Orthorhombic MgPdGa from first principles

The starting structure is a guess, made by putting other elements into another crystal's structure, and relaxing or resizing it with learned potentials.

Method
The geometry is from r2SCAN (our DFT code, 500 eV cutoff) under symmetry constraints. Values from PBEsol (our DFT code) and the machine-learned potential MACE-MPA-0 follow a separate relaxation.

Computing times, on virtual CPUs of a shared AMD EPYC server
Method | k-points | One run
r2SCAN (our DFT code) | 5×7×4 | 64 s on 1 CPU
r2SCAN (VASP) | 5×7×4 | not given
PBEsol (our DFT code) | 5×7×4 | 45 s on 1 CPU
MGGAC (VASP) | 5×7×4 | not given
r2SCAN+rVV10+SOC (our DFT code) | 5×7×4 | 66 s on 4 CPUs
HSEsol (our DFT code) | 5×7×4 | 94 s on 6 CPUs
HSE06 (our DFT code) | 5×7×4 | 1.8 min on 6 CPUs
MACE-MPA-0 | n/a | under 1 s on 1 CPU
One run is the wall time to compute the 12-atom cell from scratch, at fixed geometry with those k-points, plus any analysis of its bands, orbitals and charges, which differs between methods.

The density of states is a broadened average over interpolated bands, and can be 20% or more from the value at the Fermi level itself.

Properties
Property | r2SCAN | PBEsol | MACE-MPA-0
Formation energy (eV/atom) | −0.598 | −0.602 | −0.606
Volume per atom (Å³) | 16.45 | 16.24 | 17.17
Bulk modulus (GPa) | n/a | 88 | 74
Density of states within 0.4 eV of E_F (states/eV per atom) | 0.29 | 0.31 | n/a
Highest phonon at Γ (cm⁻¹) | n/a | 277 | 231

It has no band gap in r2SCAN. It has none in HSEsol or HSE06 either.

Stability
At 0 K, PBEsol finds no imaginary vibration at the zone centre.

Structure
data_MgPdGa
_symmetry_space_group_name_H-M 'Pnma'
_symmetry_Int_Tables_number 62
_cell_length_a 5.85
_cell_length_b 4.176
_cell_length_c 8.079
_cell_angle_alpha 90
_cell_angle_beta 90
_cell_angle_gamma 90
loop_
_atom_site_label
_atom_site_fract_x
_atom_site_fract_y
_atom_site_fract_z
Mg1 0.0562 0.25 0.8459
Ga1 0.1487 0.25 0.4744
Pd1 0.2643 0.25 0.1678